Relaxed point defects in Bi4In2S9 (P-3c1)

Each is one defect in a periodic cell, named by the atoms that it adds and removes. Nearby atoms may have rearranged, and its site needn't be the most stable one. Unless it was free, the lattice is the bulk crystal's, which may come from another functional.

In in place of one S atom (Bi24In13S53, charge +2, atomic moments summing to 0.6 μB), relaxed in r2SCAN+rVV10:
90
Lattice="10.3439 5.9721 0 0 11.9442 0 0 0 18.5588" pbc="T T T"
Bi 6.894 3.988 0.287
Bi 3.401 9.969 0.377
Bi 10.22 10.177 0.378
S 8.276 6.167 1.445
S 1.156 1.838 1.476
S 4.79 7.802 1.54
S 4.497 3.853 1.626
S 1.205 6.164 1.616
S 0.985 9.888 1.612
S 7.82 9.957 1.585
S 4.59 12.141 1.595
S 8.182 13.88 1.614
In 6.859 12.011 2.832
In 3.495 5.929 2.853
In 0.04 11.928 2.99
Bi 6.886 8.013 3.456
Bi 3.466 13.901 3.475
Bi 10.317 13.92 3.489
S 5.921 10.206 4.641
S 8.809 11.954 4.641
S 2.545 4.246 4.687
S 5.447 6.042 4.659
S 2.435 7.632 4.678
S 9.305 7.642 4.73
S 1.987 11.967 4.716
S 5.806 13.598 4.7
S 9.403 16.196 4.723
Bi 0.016 3.964 5.825
Bi 6.88 3.989 5.848
Bi 3.444 9.889 5.856
In 3.441 5.969 6.511
In 6.898 11.901 6.543
In 0.002 11.938 6.57
S 0.954 2.094 7.711
S 4.79 4.114 7.716
S 1.144 5.746 7.709
S 8.036 5.73 7.718
S 4.381 8.03 7.735
S 1.339 10.05 7.731
S 8.243 10.032 7.69
S 4.606 11.683 7.726
S 7.84 14.014 7.691
Bi 6.884 7.945 8.899
Bi 3.474 13.912 8.882
Bi 10.335 13.907 8.889
Bi 0.001 3.989 9.657
Bi 3.414 9.929 9.686
Bi 6.883 15.909 9.67
S 2.285 12.182 10.816
S 5.55 13.802 10.832
S 2.488 3.87 10.869
S 5.769 6.18 10.896
S 2.09 7.794 10.881
S 8.964 7.876 10.864
S 5.935 9.852 10.85
S 9.174 12.164 10.852
S 9.383 15.815 10.871
In 3.462 5.931 12.04
In 10.321 6.003 11.981
In 6.879 11.938 12.036
Bi 6.875 8.012 12.736
Bi 3.449 13.912 12.722
Bi 10.296 13.922 12.717
S 0.951 1.75 13.848
S 1.112 10.262 13.752
S 4.392 4.273 13.925
S 8.401 5.992 13.888
S 4.346 7.619 13.914
S 7.976 10.302 13.873
S 4.941 11.882 13.903
S 7.789 13.696 13.852
S 1.42 5.904 14.01
Bi 6.856 4.039 15.048
Bi 0.046 4.023 15.131
Bi 3.474 9.901 15.105
In 0.114 11.821 15.511
In 6.902 11.991 15.674
In 3.461 5.957 15.822
S 5.794 5.875 16.949
S 9.174 11.821 16.941
S 5.908 14.077 16.937
S 9.058 15.944 16.898
S 2.144 4.111 17.047
S 2.453 8.067 16.985
S 5.583 10.155 16.978
S 2.342 11.741 17.01
In 9.884 6.995 18.085
Bi 6.809 8.173 18.185
Bi 3.525 13.966 18.222
Bi 10.34 13.991 18.229

In in place of one S atom (Bi24In13S53, charge +4, atomic moments summing to 0.6 μB), loosely relaxed in r2SCAN+rVV10:
90
Lattice="10.3439 5.9721 0 0 11.9442 0 0 0 18.5588" pbc="T T T"
Bi 6.884 15.802 0.317
Bi 10.312 9.937 0.416
S 1.262 1.792 1.628
S 7.912 6.093 1.624
S 1.183 6.168 1.632
S 7.843 9.842 1.602
S 8.218 13.815 1.599
S 4.665 8.002 1.71
S 1.202 9.878 1.674
S 4.515 11.955 1.664
S 4.361 3.709 1.753
In 10.179 5.92 2.652
In 3.471 5.962 2.836
In 6.862 11.939 2.794
In 3.53 9.896 3.136
Bi 3.378 2.032 3.516
Bi 0.015 7.934 3.48
Bi 6.993 7.961 3.532
S 2.49 4.326 4.649
S 9.534 7.658 4.622
S 8.781 11.943 4.605
S 5.865 13.641 4.636
S 5.407 6 4.652
S 2.506 7.785 4.656
S 5.811 10.18 4.674
S 9.799 16.352 4.715
Bi 0.001 4.035 5.813
Bi 6.959 15.918 5.759
Bi 3.32 10.052 6.244
In 3.508 5.972 6.517
In 6.909 12.001 6.499
In 10.122 6.105 6.695
S 1.071 2.115 7.567
S 4.867 4.042 7.569
S 1.177 5.81 7.652
S 7.858 5.866 7.654
S 8.224 10.095 7.662
S 7.89 14.078 7.667
S 4.268 8.096 7.795
S 4.706 11.727 7.843
S 1.238 10.291 7.912
Bi 10.335 13.946 8.933
Bi 3.506 13.967 8.941
Bi 6.853 8.092 8.969
Bi 0.022 4.018 9.595
Bi 6.88 4.029 9.661
Bi 3.379 10.024 9.884
S 2.493 3.932 10.824
S 5.758 6.229 10.847
S 8.991 7.903 10.81
S 9.212 12.166 10.823
S 2.094 7.874 10.919
S 5.9 9.908 10.944
S 2.245 12.255 10.885
S 5.545 13.902 10.887
S 9.338 15.823 10.878
In 3.474 5.981 12.033
In 10.261 5.99 12.038
In 6.911 12.021 12.045
Bi 3.391 2.058 12.767
Bi 6.918 8.011 12.762
Bi 10.326 13.923 12.771
S 0.951 10.285 13.837
S 0.884 1.71 13.901
S 4.486 4.312 13.885
S 1.505 5.927 13.919
S 8.336 5.95 13.945
S 4.434 7.639 13.866
S 7.94 10.325 13.875
S 4.948 12.005 13.875
S 7.834 13.685 13.927
Bi 3.464 9.965 14.801
Bi 0.01 3.994 15.099
Bi 6.867 3.995 15.138
In 3.465 5.924 15.728
In 10.268 5.955 15.723
In 6.912 11.97 15.722
S 2.334 8.067 16.751
S 5.635 9.939 16.759
S 2.325 11.813 16.778
S 2.15 4.071 17.024
S 9.356 8.035 17.031
S 9.167 11.739 17.045
S 5.85 13.976 17.003
S 5.662 5.768 17.066
S 9.027 16.009 17.058
Bi 3.37 1.974 18.177
Bi 6.942 7.943 18.175
Bi 10.34 13.856 18.206
Bi 3.429 9.931 18.337

In in place of one S atom (Bi24In13S53, charge -2, atomic moments summing to 0.7 μB), relaxed in r2SCAN+rVV10:
90
Lattice="10.3439 5.9721 0 0 11.9442 0 0 0 18.5588" pbc="T T T"
Bi 6.894 4.006 0.324
Bi 0.017 4.073 0.309
Bi 3.419 9.942 0.342
S 1.317 2.046 1.498
S 1.201 6.166 1.532
S 7.998 6.203 1.549
S 4.68 7.857 1.532
S 0.965 9.83 1.491
S 8.179 13.802 1.529
S 4.48 3.93 1.555
S 7.866 9.879 1.569
S 4.556 12.146 1.58
In 10.25 6.12 2.678
In 3.444 5.975 2.841
In 6.858 11.973 2.769
Bi 6.856 8.037 3.444
Bi 10.252 13.951 3.419
Bi 3.407 2.01 3.462
S 2.428 4.242 4.634
S 5.956 10.288 4.61
In 1.883 11.648 4.586
S 8.822 11.968 4.615
S 9.264 16.137 4.552
S 5.387 5.987 4.661
S 2.364 7.557 4.717
S 9.185 7.779 4.669
S 5.851 13.627 4.655
Bi 3.592 9.709 5.806
Bi 10.245 9.956 5.846
Bi 6.921 15.862 5.796
In 3.46 5.883 6.499
In 6.869 11.958 6.52
In 0.001 0.061 6.61
S 4.543 11.714 7.636
S 4.775 3.995 7.707
S 8.055 5.724 7.715
S 1.16 5.767 7.729
S 1.411 9.882 7.714
S 8.184 10.086 7.734
S 7.923 14.012 7.657
S 0.948 2.216 7.817
S 4.413 7.706 8.082
Bi 0.102 7.924 8.938
Bi 3.455 13.895 8.923
Bi 6.909 7.875 8.981
Bi 3.443 9.86 9.595
Bi 6.931 15.858 9.629
Bi 0.025 4.014 9.679
S 2.528 3.918 10.844
S 5.574 13.785 10.839
S 2.121 7.851 10.936
S 9.085 7.865 10.917
S 5.943 9.835 10.888
S 2.321 12.097 10.887
S 9.14 12.185 10.929
S 9.408 15.865 10.87
S 5.878 6.085 10.981
In 3.509 5.975 12.067
In 0.038 11.944 12.084
In 6.881 11.916 12.079
Bi 3.436 1.997 12.709
Bi 10.3 13.943 12.742
Bi 6.948 7.993 12.757
S 0.996 1.714 13.914
S 4.453 4.275 13.905
S 1.513 5.981 13.903
S 8.427 5.995 13.946
S 4.443 7.684 13.903
S 1 10.264 13.925
S 7.878 10.275 13.931
S 4.941 11.993 13.942
S 7.823 13.671 13.897
Bi 0.008 4.02 15.094
Bi 6.93 4.017 15.1
Bi 3.465 9.996 15.079
In 3.472 5.99 15.721
In 0.021 0.029 15.762
In 6.904 11.988 15.768
S 2.15 4.134 16.944
S 5.753 5.812 16.945
S 2.488 8.081 16.917
S 2.309 11.795 16.946
S 9.192 11.802 16.882
S 9.361 8.078 16.951
S 5.595 10.106 16.958
S 5.925 14.072 16.958
S 9.073 16.059 16.958
Bi 3.445 2.043 18.205
Bi 0.077 7.997 18.181
Bi 6.898 8.016 18.19
